Relaxed structures from a DFT study of an O vacancy near the interface of amorphous HfO2 on amorphous SiO2

They can include metastable forms and reference structures, such as a clean host or a free molecule. Learned potentials proposed many of the starting structures, and made any amorphous part.

A reaction's end (H2Hf40O149Si35), relaxed in r2SCAN:
226
Lattice="11 0 0 0 11 0 0 0 24.3671" pbc="T T T"
O 7.038 3.625 0.104
Hf 7.99 7.357 0.148
Si 8.044 2.334 0.171
Hf 3.228 10.734 0.287
O 0.789 8.593 0.5
O 1.123 3.288 0.57
O 7.106 1.181 0.909
Hf 4.302 7.581 0.937
O 9.346 2.789 1.064
Hf 10.575 4.689 1.117
Hf 10.787 10.193 1.25
O 8.685 5.749 1.342
O 6.216 8.057 1.263
O 1.486 0.264 1.364
O 9.033 8.662 1.46
Hf 7.357 10.084 1.552
O 3.937 0.851 1.894
O 3.406 9.279 1.887
O 9.175 0.167 2.04
Hf 2.247 2.186 2.092
O 0.537 5.994 2.308
O 4.264 3.293 2.391
O 3.392 6.72 2.506
Hf 5.7 1.896 2.641
O 7.433 2.921 2.939
O 5.844 10.771 2.894
Hf 7.816 4.918 3.04
O 0.216 9.104 3.017
O 0.332 1.846 3.122
Hf 9.32 1.928 3.139
O 1.937 3.894 3.202
O 9.812 4.166 3.212
Hf 1.641 7.638 3.306
O 7.653 9.247 3.405
Hf 3.827 4.94 3.539
O 5.897 5.433 3.45
Hf 3.682 10.484 3.532
Hf 9.389 8.279 3.579
O 2.592 1.116 3.983
O 8.244 6.637 4.091
Hf 0.372 5.034 4.316
O 8.262 0.616 4.411
O 2.756 8.819 4.504
O 5.451 1.679 4.608
O 10.913 7.09 4.565
O 2.191 6.052 4.663
Hf 6.665 10.225 4.867
Hf 1.108 1.95 5.108
O 4.673 10.254 5.228
O 9.971 2.357 5.258
O 3.947 3.932 5.3
O 7.562 4.414 5.295
Hf 6.573 6.314 5.414
O 6.164 8.283 5.384
O 9.324 8.956 5.514
O 4.555 6.347 5.622
O 1.311 3.875 5.711
O 0.312 0.167 5.764
O 10.147 5.256 6.062
Hf 9.231 0.378 6.167
Hf 4.171 8.418 6.156
Hf 4.504 2.237 6.291
Hf 8.924 3.682 6.515
Hf 9.883 7.231 6.54
Hf 2.824 5.223 6.562
O 2.508 1.688 6.663
O 7.334 10.679 6.729
O 7.896 6.635 7.015
O 8.417 1.861 7.24
O 0.627 8.041 7.188
O 2.857 9.824 7.278
Hf 0.889 10.049 7.308
O 4.94 0.631 7.508
O 3.235 7.055 7.508
O 5.995 2.928 7.563
O 9.863 10.357 7.845
O 3.484 3.752 7.944
O 1.301 5.504 7.95
O 5.119 8.796 7.917
O 0.098 3.007 8.024
Hf 6.8 1.014 8.247
O 5.707 5.789 8.44
Hf 1.903 2.282 8.546
O 8.822 4.293 8.472
O 1.032 0.435 8.784
O 9.812 6.689 8.798
Hf 1.784 7.343 8.91
Hf 4.009 10.443 8.915
Hf 7.759 6.054 9.043
Hf 10.836 4.638 9.135
Hf 5.184 3.943 9.218
Hf 4.88 7.475 9.392
O 3.446 1.376 9.55
O 0.453 8.916 9.611
O 6.069 10.509 9.575
O 8.468 1.053 9.703
O 3.188 8.697 9.655
O 6.924 7.711 9.806
Hf 10.168 10.809 9.809
O 3.403 6.175 10.039
O 6.031 2.189 10.062
O 6.944 4.555 10.235
O 1.441 3.566 10.293
O 0.849 6.145 10.39
Hf 8.055 2.876 10.604
Hf 10.319 7.64 10.716
O 9.055 9.301 10.724
O 9.897 3.685 10.84
O 4.033 3.794 10.971
Hf 7.011 9.481 10.956
O 10.877 0.943 11.212
O 8.883 6.256 11.267
O 5.14 8.471 11.406
O 3.944 10.725 11.412
Hf 4.229 1.777 11.455
Hf 2.556 5.138 11.497
Hf 0.323 2.686 11.902
O 7.196 10.95 12.215
H 6.861 6.937 12.297
Si 4.145 9.414 12.332
O 2.412 1.999 12.389
O 0.363 7.584 12.36
O 7.955 2.432 12.478
Si 8.164 6.48 12.731
O 5.464 1.76 12.978
O 1.002 4.448 13.047
O 3.572 5.934 13.037
H 7.16 8.716 13.024
O 2.796 8.76 12.964
Si 6.998 1.276 13.11
O 9.143 7.525 13.582
O 5.045 9.773 13.673
O 0.352 2.023 13.807
O 7.822 5.292 13.757
Si 10.781 7.518 13.847
Si 1.857 1.496 13.874
O 1.905 10.918 13.993
Si 6.225 8.773 14.162
Si 2.015 9.357 14.281
Si 4.471 6.068 14.368
O 5.612 7.281 14.354
Si 0.274 4.596 14.543
O 7.44 0.967 14.629
O 9.759 3.965 14.623
O 5.149 4.609 14.635
O 0.53 8.764 14.573
O 0.161 6.21 14.696
O 2.825 2.186 14.942
Si 8.395 4.665 15.138
O 7.184 9.409 15.307
O 2.94 9.168 15.589
O 7.25 3.731 15.823
O 3.652 6.378 15.751
Si 7.761 10.886 15.763
O 0.935 4.069 15.926
Si 5.634 3.853 15.995
O 9.333 10.972 16.173
O 5.002 2.381 16.274
O 8.784 5.773 16.273
Si 3.446 1.966 16.415
O 0.391 1.544 16.792
O 3.115 0.474 16.895
Si 3.324 9.89 16.974
O 6.995 0.24 17.129
Si 1.018 3.021 17.164
O 5.061 4.738 17.247
Si 4.313 6.186 17.225
O 4.879 9.756 17.321
Si 10.116 0.718 17.389
O 2.609 2.896 17.448
O 5.521 7.218 17.505
Si 8.958 5.809 17.883
O 2.481 9.152 18.128
Si 6.138 10.324 18.123
O 9.233 1.823 18.197
O 3.2 6.532 18.349
O 10.33 6.52 18.36
O 0.261 3.476 18.53
O 8.802 4.33 18.491
O 10.502 10.622 18.523
O 7.819 6.636 18.599
O 6.931 9.031 18.679
Si 6.502 7.481 18.755
Si 9.735 3.139 19.004
Si 2.661 7.878 19.109
O 5.864 0.239 19.42
O 1.255 7.535 19.748
Si 10.693 7.214 19.782
Si 9.918 10.217 19.988
O 9.898 8.604 20.063
O 5.875 7.038 20.178
O 8.428 10.798 20.226
O 3.663 8.353 20.305
Si 6.991 0.465 20.562
O 9.595 2.961 20.619
O 7.164 2.051 20.759
O 10.391 6.192 21.018
O 10.885 10.87 21.124
Si 4.715 7.502 21.202
Si 8.294 2.849 21.59
O 3.898 6.236 21.789
O 6.405 10.845 21.917
O 7.707 4.296 22.004
O 5.426 8.419 22.35
O 0.965 7.526 22.515
Si 0.381 0.281 22.598
O 0.93 1.826 22.613
Si 10.591 6.596 22.585
O 2.537 4.074 22.802
O 5.142 4.162 22.763
Si 3.822 5.091 22.95
O 8.55 2.051 23.003
Si 6.107 9.739 23.019
O 1.697 10.252 22.957
O 9.341 7.45 23.106
Si 6.638 4.582 23.2
Si 1.882 2.781 23.541
Si 1.589 8.622 23.486
O 10.761 5.369 23.641
O 6.713 6.114 23.632
O 3.165 8.556 23.849
O 10.368 10.92 23.775
O 7.456 9.382 23.865
O 2.991 1.792 24.197
O 5.133 10.37 24.15
O 3.871 5.867 24.362

A reaction's end (H2Hf40O149Si35), relaxed in r2SCAN:
226
Lattice="11 0 0 0 11 0 0 0 24.3671" pbc="T T T"
O 7.026 3.722 0.067
Hf 8.04 7.371 0.14
Si 7.979 2.401 0.176
Hf 3.312 10.78 0.218
O 0.789 8.75 0.54
O 1.206 3.285 0.56
O 7.013 1.283 0.919
Hf 4.336 7.62 0.906
O 9.299 2.83 1.063
Hf 10.603 4.64 1.139
O 6.251 8.016 1.228
O 1.644 0.281 1.266
O 9.045 8.742 1.379
Hf 10.819 10.414 1.356
O 8.724 5.856 1.484
Hf 7.263 10.106 1.471
O 3.992 0.907 1.859
O 3.416 9.284 1.889
O 9.016 0.17 1.959
Hf 2.237 2.123 2.059
O 0.667 5.893 2.268
O 4.177 3.395 2.521
O 3.464 6.724 2.488
Hf 5.661 1.972 2.695
O 0.182 1.459 2.88
O 5.836 10.806 2.924
O 7.381 3.036 2.966
O 0.21 9.155 2.978
Hf 9.25 1.91 3.079
O 9.829 4.146 3.213
Hf 7.909 4.993 3.207
Hf 1.654 7.668 3.207
O 7.549 9.148 3.283
O 1.564 3.5 3.409
Hf 9.345 8.292 3.377
Hf 3.732 10.477 3.497
Hf 4.003 5.095 3.688
O 5.982 5.508 3.653
O 2.561 1.036 3.91
O 8.176 0.616 4.328
Hf 0.404 5.017 4.313
O 8.364 6.683 4.312
O 10.941 7.135 4.384
O 2.725 8.8 4.489
O 5.358 1.707 4.629
O 2.201 6.008 4.598
Hf 6.687 10.099 4.84
Hf 1.141 2.01 4.978
O 10.018 2.336 5.149
O 4.698 10.176 5.209
O 3.876 3.903 5.343
O 9.287 9.116 5.272
O 7.664 4.435 5.437
O 6.168 8.173 5.443
O 0.308 0.174 5.582
O 4.475 6.308 5.582
Hf 6.542 6.224 5.699
O 1.264 3.899 5.827
Hf 9.222 0.368 6.027
O 10.191 5.326 5.987
Hf 4.127 8.375 6.138
Hf 9.847 7.331 6.176
Hf 4.457 2.207 6.338
Hf 9.119 3.637 6.55
O 2.433 1.65 6.607
Hf 2.741 5.172 6.611
O 7.327 10.661 6.676
O 8.096 6.79 7.044
O 8.391 1.852 7.114
Hf 0.885 10.088 7.108
O 0.445 8.059 7.166
O 2.816 9.707 7.338
O 4.901 0.565 7.531
O 3.165 7.021 7.498
O 5.918 2.888 7.595
O 9.879 10.344 7.677
O 5.103 8.746 7.875
O 3.405 3.689 7.959
O 1.198 5.551 8.022
O 5.819 5.734 8.016
O 0.042 3.029 8.062
Hf 6.793 0.985 8.206
O 8.858 4.271 8.447
Hf 1.854 2.234 8.523
O 0.971 0.413 8.609
Hf 7.757 5.988 8.894
Hf 1.667 7.436 8.865
Hf 4.075 10.329 8.955
Hf 5.107 3.982 9.257
Hf 10.848 4.637 9.287
Hf 4.899 7.34 9.294
O 3.346 1.237 9.534
O 9.675 6.43 9.536
O 8.473 1.184 9.603
O 6.165 10.438 9.559
Hf 10.149 10.906 9.621
O 6.928 7.599 9.658
O 3.223 8.493 9.685
O 0.429 8.917 9.684
O 3.823 5.756 9.933
O 5.98 2.186 10.055
O 6.88 4.614 10.182
O 1.397 3.547 10.31
O 9.057 9.408 10.377
O 1.089 6.26 10.498
Hf 7.975 2.888 10.608
O 9.823 3.72 10.939
Hf 10.26 7.791 10.911
Hf 7.129 9.276 10.919
O 10.937 0.965 11.044
O 4.008 3.614 11.027
O 5.225 8.234 11.295
O 4.034 10.525 11.283
Hf 4.214 1.63 11.409
Hf 2.595 5.06 11.452
Hf 0.274 2.634 11.93
O 8.409 7.616 12
Si 4.304 9.228 12.224
O 7.401 10.704 12.243
O 2.395 1.879 12.341
O 7.9 2.276 12.431
O 0.184 7.67 12.605
O 5.477 1.452 12.891
O 1.032 4.356 13.018
O 3.44 5.897 13.026
O 2.975 8.669 12.968
Si 7.031 1.046 13.068
H 9.718 10.278 13.205
O 5.345 9.582 13.44
H 10.255 10.693 13.506
Si 8.124 7.424 13.6
Si 1.882 1.406 13.837
O 0.344 1.858 13.778
O 7.829 5.864 14.013
O 2.044 10.836 13.98
Si 10.975 7.589 14.192
O 9.664 4.09 14.289
Si 6.259 8.541 14.312
Si 2.346 9.313 14.331
Si 4.259 5.993 14.407
Si 0.239 4.561 14.466
O 5.302 7.237 14.494
O 9.413 7.92 14.482
O 7.414 0.868 14.627
O 4.998 4.554 14.594
O 0.338 6.138 14.762
O 2.813 2.172 14.891
O 0.992 8.638 14.863
Si 8.409 4.783 15.077
O 3.416 9.254 15.539
O 6.923 9.422 15.529
O 7.211 3.838 15.672
O 0.729 3.866 15.838
O 3.405 6.221 15.789
Si 7.629 10.868 15.858
Si 5.602 3.892 15.95
O 4.965 2.429 16.284
O 9.199 10.913 16.296
Si 3.411 1.983 16.379
O 9.079 5.5 16.365
O 3.078 0.486 16.857
O 0.319 1.43 16.88
Si 3.373 9.919 17.008
Si 0.919 2.938 17.139
O 6.875 0.366 17.198
O 5.093 4.816 17.207
Si 4.184 6.175 17.221
O 2.524 2.9 17.385
Si 10.013 0.664 17.484
O 5.274 7.353 17.468
O 4.781 9.868 17.712
Si 8.917 5.747 17.942
O 2.379 9.055 17.943
O 7.597 6.569 18.214
O 9.17 1.826 18.268
Si 6.158 10.399 18.256
O 3.087 6.452 18.386
O 0.191 3.482 18.49
O 10.18 6.582 18.491
Si 6.416 7.534 18.604
O 6.992 9.049 18.597
O 10.375 10.578 18.633
O 8.732 4.359 18.738
Si 2.591 7.873 19.039
Si 9.708 3.133 19.069
O 5.91 0.239 19.595
O 1.196 7.628 19.748
Si 10.656 7.243 19.879
O 5.885 7.112 20.082
Si 9.869 10.207 20.129
O 3.633 8.395 20.185
O 9.844 8.599 20.255
O 8.393 10.777 20.453
Si 6.999 0.538 20.729
O 9.677 2.914 20.688
O 7.203 2.127 20.791
O 10.473 6.169 21.088
Si 4.708 7.582 21.089
O 10.888 10.903 21.185
Si 8.352 2.891 21.626
O 3.915 6.32 21.72
O 7.801 4.361 21.999
O 6.344 0.041 22.112
O 5.398 8.547 22.221
Si 0.425 0.356 22.628
O 0.991 1.893 22.582
Si 10.662 6.591 22.645
O 1.03 7.524 22.609
O 5.19 4.254 22.657
O 2.585 4.14 22.774
Si 3.866 5.171 22.876
O 1.73 10.308 22.944
O 8.534 2.08 23.037
Si 6.131 9.75 23.023
Si 6.676 4.661 23.139
O 9.418 7.455 23.137
Si 1.969 2.824 23.501
Si 1.59 8.7 23.532
O 6.757 6.194 23.552
O 10.78 5.346 23.687
O 10.443 0.07 23.849
O 3.185 8.636 23.847
O 7.505 9.347 23.783
O 3.101 1.814 24.088
O 3.922 5.938 24.292
O 5.268 10.244 24.328

A reaction's end (H2Hf40O149Si35), relaxed in r2SCAN:
226
Lattice="11 0 0 0 11 0 0 0 24.3671" pbc="T T T"
O 7.037 3.629 0.103
Hf 7.99 7.362 0.148
Si 8.045 2.339 0.17
Hf 3.229 10.739 0.287
O 0.791 8.598 0.5
O 1.123 3.294 0.57
O 7.106 1.185 0.909
Hf 4.303 7.586 0.937
O 9.346 2.794 1.064
Hf 10.575 4.694 1.118
O 8.685 5.754 1.343
O 6.216 8.062 1.263
Hf 10.788 10.197 1.25
O 1.486 0.269 1.364
O 9.034 8.667 1.461
Hf 7.358 10.09 1.553
O 3.937 0.856 1.894
O 3.408 9.284 1.886
O 9.176 0.172 2.04
Hf 2.248 2.191 2.092
O 0.537 5.999 2.309
O 4.265 3.298 2.391
O 3.392 6.724 2.507
Hf 5.7 1.901 2.641
O 7.434 2.926 2.938
O 5.845 10.777 2.894
Hf 7.815 4.923 3.04
O 0.216 9.109 3.017
O 0.333 1.852 3.122
Hf 9.32 1.934 3.14
O 1.938 3.9 3.202
O 9.812 4.171 3.212
Hf 1.641 7.643 3.307
O 7.654 9.252 3.405
Hf 3.828 4.944 3.539
O 5.897 5.438 3.45
Hf 3.683 10.489 3.532
Hf 9.39 8.284 3.581
O 2.593 1.121 3.983
O 8.245 6.642 4.09
Hf 0.372 5.039 4.317
O 8.263 0.621 4.412
O 2.756 8.825 4.504
O 5.451 1.685 4.608
O 10.914 7.095 4.566
O 2.191 6.057 4.664
Hf 6.666 10.23 4.867
Hf 1.109 1.956 5.108
O 4.673 10.259 5.228
O 9.971 2.363 5.258
O 3.947 3.937 5.3
O 7.561 4.419 5.294
Hf 6.573 6.32 5.414
O 6.165 8.288 5.384
O 9.325 8.96 5.516
O 4.556 6.352 5.624
O 1.312 3.881 5.712
O 0.312 0.172 5.763
O 10.147 5.261 6.062
Hf 9.232 0.384 6.168
Hf 4.172 8.423 6.157
Hf 4.504 2.242 6.291
Hf 8.923 3.688 6.515
Hf 9.883 7.236 6.542
Hf 2.824 5.229 6.563
O 2.509 1.694 6.663
O 7.336 10.684 6.73
O 7.895 6.639 7.016
O 8.417 1.866 7.241
O 0.627 8.047 7.19
O 2.859 9.829 7.276
Hf 0.891 10.055 7.307
O 4.941 0.636 7.508
O 3.236 7.061 7.51
O 5.995 2.933 7.563
O 9.866 10.363 7.845
O 3.484 3.757 7.945
O 1.3 5.51 7.95
O 5.119 8.801 7.918
O 0.099 3.011 8.025
Hf 6.8 1.018 8.248
O 5.706 5.794 8.443
Hf 1.904 2.287 8.547
O 8.823 4.299 8.472
O 1.037 0.438 8.785
O 9.812 6.695 8.798
Hf 1.783 7.348 8.911
Hf 4.009 10.448 8.914
Hf 7.759 6.059 9.044
Hf 10.836 4.643 9.136
Hf 5.184 3.947 9.219
Hf 4.88 7.481 9.393
O 3.448 1.383 9.551
O 0.453 8.921 9.614
O 6.068 10.515 9.575
O 8.469 1.055 9.704
O 3.188 8.704 9.654
O 6.924 7.716 9.807
Hf 10.171 10.812 9.809
O 3.401 6.183 10.042
O 6.032 2.194 10.063
O 6.946 4.558 10.235
O 1.442 3.571 10.294
O 0.848 6.149 10.389
Hf 8.056 2.879 10.605
Hf 10.319 7.644 10.718
O 9.055 9.306 10.725
O 9.897 3.69 10.841
O 4.034 3.8 10.972
Hf 7.012 9.486 10.955
O 10.878 0.948 11.211
O 8.881 6.259 11.266
O 5.14 8.477 11.407
O 3.944 10.731 11.414
Hf 4.23 1.783 11.456
Hf 2.556 5.144 11.498
Hf 0.323 2.691 11.903
O 7.195 10.955 12.216
H 6.86 6.938 12.298
Si 4.145 9.419 12.333
O 2.413 2.005 12.391
O 0.366 7.583 12.361
O 7.957 2.436 12.479
Si 8.164 6.483 12.731
O 5.465 1.767 12.979
O 0.999 4.453 13.05
O 3.572 5.938 13.039
H 7.16 8.72 13.021
O 2.796 8.765 12.964
Si 6.999 1.281 13.111
O 9.144 7.53 13.579
O 5.045 9.777 13.675
O 0.352 2.027 13.807
O 7.826 5.295 13.758
Si 10.781 7.522 13.847
Si 1.857 1.501 13.876
O 1.907 10.923 13.994
Si 6.226 8.777 14.161
Si 2.015 9.361 14.282
Si 4.472 6.073 14.369
O 5.614 7.285 14.352
Si 0.274 4.602 14.547
O 7.44 0.972 14.63
O 9.76 3.97 14.635
O 5.15 4.613 14.636
O 0.529 8.77 14.571
O 0.158 6.215 14.7
O 2.824 2.19 14.944
Si 8.394 4.671 15.143
O 7.186 9.412 15.305
O 2.938 9.17 15.591
O 7.25 3.736 15.825
O 3.656 6.384 15.754
Si 7.761 10.889 15.762
O 0.941 4.074 15.927
Si 5.634 3.856 15.996
O 9.332 10.976 16.174
O 5.003 2.384 16.273
O 8.775 5.784 16.277
Si 3.447 1.969 16.416
O 0.391 1.549 16.791
O 3.118 0.476 16.894
Si 3.323 9.893 16.975
O 6.992 0.242 17.127
Si 1.02 3.025 17.165
O 5.059 4.738 17.249
Si 4.32 6.19 17.226
O 4.878 9.752 17.325
Si 10.117 0.723 17.388
O 2.611 2.897 17.45
O 5.537 7.214 17.5
Si 8.96 5.814 17.886
O 2.478 9.159 18.131
Si 6.137 10.325 18.123
O 9.234 1.827 18.197
O 3.211 6.543 18.352
O 10.335 6.522 18.359
O 0.262 3.479 18.531
O 8.803 4.333 18.487
O 10.506 10.628 18.522
O 7.829 6.643 18.616
O 6.933 9.034 18.68
Si 6.508 7.483 18.757
Si 9.736 3.143 19.003
Si 2.664 7.885 19.112
O 5.865 0.242 19.42
O 1.259 7.533 19.748
Si 10.697 7.216 19.782
Si 9.921 10.221 19.986
O 9.903 8.608 20.061
O 5.87 7.043 20.176
O 8.43 10.801 20.223
O 3.662 8.363 20.309
Si 6.994 0.468 20.56
O 9.595 2.966 20.619
O 7.166 2.054 20.758
O 10.391 6.197 21.018
O 10.886 10.875 21.124
Si 4.714 7.508 21.203
Si 8.295 2.853 21.59
O 3.897 6.242 21.79
O 6.409 10.847 21.915
O 7.706 4.3 22.003
O 5.428 8.422 22.351
O 0.964 7.532 22.515
Si 0.382 0.286 22.598
O 0.93 1.831 22.613
Si 10.591 6.601 22.585
O 2.537 4.079 22.802
O 5.142 4.168 22.762
Si 3.822 5.096 22.95
O 8.55 2.055 23.003
Si 6.108 9.745 23.019
O 1.698 10.257 22.957
O 9.34 7.456 23.106
Si 6.638 4.586 23.2
Si 1.881 2.786 23.541
Si 1.59 8.627 23.486
O 10.76 5.374 23.642
O 6.714 6.118 23.632
O 3.166 8.56 23.848
O 10.369 10.924 23.775
O 7.456 9.388 23.866
O 5.132 10.377 24.147
O 2.991 1.798 24.198
O 3.871 5.871 24.362

A reaction's end (Hf40O149Si35), relaxed in r2SCAN:
224
Lattice="11 0 0 0 11 0 0 0 24.3671" pbc="T T T"
O 7.034 3.718 0.063
Hf 8.047 7.367 0.139
Si 7.986 2.396 0.172
Hf 3.323 10.775 0.212
O 0.802 8.749 0.547
O 1.216 3.28 0.557
O 7.018 1.28 0.914
Hf 4.343 7.615 0.902
O 9.305 2.825 1.061
Hf 10.61 4.632 1.135
O 6.257 8.012 1.225
O 1.656 0.277 1.261
O 9.051 8.737 1.378
Hf 10.829 10.418 1.364
O 8.731 5.852 1.484
Hf 7.267 10.1 1.467
O 4 0.903 1.855
O 3.429 9.28 1.882
O 9.017 0.164 1.957
Hf 2.245 2.117 2.056
O 0.674 5.883 2.266
O 4.179 3.39 2.52
O 3.468 6.718 2.483
Hf 5.666 1.967 2.691
O 0.18 1.433 2.872
O 5.842 10.801 2.921
O 7.385 3.031 2.963
O 0.214 9.15 2.98
Hf 9.252 1.901 3.078
O 9.833 4.138 3.211
Hf 7.916 4.986 3.206
Hf 1.655 7.659 3.202
O 7.552 9.139 3.28
O 1.556 3.483 3.407
Hf 9.348 8.285 3.373
Hf 3.738 10.47 3.493
Hf 4.011 5.092 3.685
O 5.989 5.503 3.651
O 2.564 1.026 3.906
O 8.179 0.608 4.326
Hf 0.409 5.005 4.311
O 8.368 6.677 4.313
O 10.944 7.124 4.378
O 2.735 8.788 4.48
O 5.362 1.702 4.625
O 2.205 5.997 4.593
Hf 6.691 10.092 4.837
Hf 1.146 1.996 4.979
O 10.024 2.325 5.145
O 4.702 10.171 5.208
O 3.883 3.897 5.339
O 9.289 9.11 5.269
O 7.671 4.428 5.436
O 6.171 8.167 5.442
O 0.316 0.162 5.596
O 4.479 6.303 5.577
Hf 6.546 6.217 5.696
O 1.272 3.888 5.825
Hf 9.226 0.355 6.024
O 10.198 5.316 5.988
Hf 4.13 8.37 6.135
Hf 9.85 7.322 6.17
Hf 4.463 2.201 6.334
O 2.44 1.643 6.604
Hf 9.125 3.626 6.55
Hf 2.746 5.165 6.605
O 7.327 10.654 6.673
O 8.099 6.783 7.041
O 8.396 1.841 7.111
Hf 0.879 10.076 7.13
O 0.45 8.043 7.159
O 2.815 9.704 7.341
O 4.904 0.559 7.531
O 3.166 7.016 7.489
O 5.924 2.881 7.59
O 9.872 10.333 7.679
O 5.104 8.741 7.876
O 3.411 3.682 7.954
O 1.208 5.535 8.027
O 5.821 5.729 8.013
O 0.039 3.023 8.052
Hf 6.795 0.978 8.203
O 8.853 4.259 8.448
Hf 1.857 2.232 8.513
O 0.957 0.42 8.621
Hf 7.759 5.985 8.891
Hf 1.674 7.421 8.862
Hf 4.079 10.32 8.953
Hf 5.107 3.977 9.253
Hf 10.846 4.626 9.284
Hf 4.903 7.333 9.294
O 3.344 1.23 9.528
O 9.678 6.418 9.531
O 8.472 1.187 9.6
O 6.17 10.434 9.566
Hf 10.135 10.911 9.623
O 6.932 7.594 9.658
O 3.226 8.482 9.683
O 0.435 8.908 9.662
O 3.817 5.75 9.926
O 5.979 2.183 10.049
O 6.876 4.615 10.182
O 1.395 3.527 10.302
O 9.055 9.393 10.353
O 1.084 6.252 10.504
Hf 7.971 2.892 10.604
O 9.827 3.704 10.934
Hf 10.267 7.791 10.897
Hf 7.135 9.27 10.927
O 4.007 3.606 11.024
O 10.908 0.919 11.089
O 5.228 8.225 11.29
O 4.028 10.515 11.274
Hf 4.211 1.621 11.403
Hf 2.59 5.048 11.448
Hf 0.272 2.61 11.927
O 8.42 7.611 11.996
Si 4.308 9.222 12.218
O 7.456 10.698 12.247
O 2.39 1.864 12.338
O 7.899 2.282 12.427
O 0.197 7.743 12.593
O 5.488 1.425 12.869
O 1.029 4.346 13
O 3.438 5.895 13.015
O 2.991 8.664 12.978
Si 7.047 1.037 13.059
O 5.364 9.588 13.418
Si 8.14 7.445 13.6
Si 1.876 1.397 13.837
O 0.341 1.858 13.782
O 7.854 5.89 14.031
O 2.035 10.827 13.978
Si 10.983 7.614 14.177
O 9.659 4.08 14.278
Si 6.264 8.547 14.304
Si 2.361 9.311 14.338
Si 0.232 4.56 14.445
Si 4.261 5.999 14.393
O 5.306 7.243 14.474
O 9.426 7.976 14.466
O 7.416 0.87 14.623
O 5.001 4.561 14.584
O 0.31 6.143 14.711
O 2.815 2.163 14.884
O 1.018 8.621 14.882
Si 8.419 4.785 15.078
O 3.439 9.274 15.539
O 6.918 9.426 15.527
O 7.212 3.85 15.668
O 0.734 3.884 15.821
O 3.406 6.232 15.773
Si 5.602 3.901 15.943
Si 7.628 10.872 15.856
O 4.964 2.44 16.278
O 9.199 10.916 16.294
Si 3.409 1.99 16.375
O 9.108 5.478 16.37
O 3.079 0.497 16.867
O 0.315 1.445 16.869
Si 3.378 9.93 17.013
Si 0.916 2.955 17.124
O 6.873 0.37 17.195
O 5.091 4.828 17.197
Si 4.18 6.185 17.207
O 2.52 2.914 17.372
Si 10.014 0.676 17.477
O 5.265 7.367 17.459
O 4.778 9.878 17.731
Si 8.919 5.75 17.941
O 2.38 9.058 17.936
O 7.59 6.573 18.169
O 9.168 1.838 18.259
Si 6.162 10.405 18.259
O 3.08 6.454 18.371
O 0.184 3.501 18.473
O 10.173 6.594 18.493
Si 6.416 7.538 18.588
O 6.995 9.052 18.591
O 10.382 10.594 18.631
O 8.725 4.371 18.752
Si 2.593 7.875 19.031
Si 9.707 3.143 19.063
O 5.919 0.246 19.598
O 1.2 7.632 19.745
Si 10.659 7.25 19.879
O 5.894 7.107 20.066
Si 9.878 10.216 20.125
O 3.641 8.389 20.174
O 9.851 8.608 20.253
O 8.401 10.785 20.447
Si 7.008 0.544 20.73
O 9.687 2.915 20.682
O 7.211 2.133 20.792
O 10.479 6.174 21.087
Si 4.718 7.578 21.077
O 10.894 10.906 21.187
Si 8.365 2.894 21.625
O 3.927 6.318 21.713
O 7.815 4.363 22
O 6.358 0.043 22.113
O 5.409 8.548 22.205
Si 0.433 0.354 22.631
O 0.999 1.89 22.582
Si 10.669 6.588 22.645
O 1.037 7.521 22.613
O 5.2 4.251 22.65
O 2.595 4.137 22.769
Si 3.876 5.168 22.869
O 1.737 10.303 22.944
O 8.546 2.079 23.034
Si 6.141 9.746 23.017
Si 6.686 4.659 23.136
O 9.425 7.452 23.138
Si 1.98 2.821 23.498
Si 1.597 8.696 23.535
O 6.762 6.192 23.55
O 10.785 5.34 23.684
O 3.194 8.632 23.842
O 7.513 9.34 23.778
O 10.453 0.068 23.853
O 3.112 1.81 24.083
O 3.931 5.933 24.285
O 5.278 10.239 24.321
